Relaxed crystal structures

LiNi2O4 (Imma), relaxed in r2SCANh:
{"group": "Imma", "cell": {"a": 5.531, "b": 5.546, "c": 8.293}, "sites": [["Li", "4e", 0, 0.25, 0.6383], ["Ni", "4a", 0, 0, 0], ["Ni", "4c", 0.25, 0.25, 0.25], ["O", "8h", 0, 0.0267, 0.2234], ["O", "8i", 0.222, 0.25, 0.0009]]}
